Relaxed crystal structures

CaAl2S4 (Fd-3m), relaxed in r2SCAN+rVV10:
{"group": "Fd-3m", "origin": 2, "cell": {"a": 10.524}, "sites": [["Al", "16c", 0, 0, 0], ["Ca", "8b", 0.375, 0.375, 0.375], ["S", "32e", 0.2326, 0.2326, 0.2326]]}
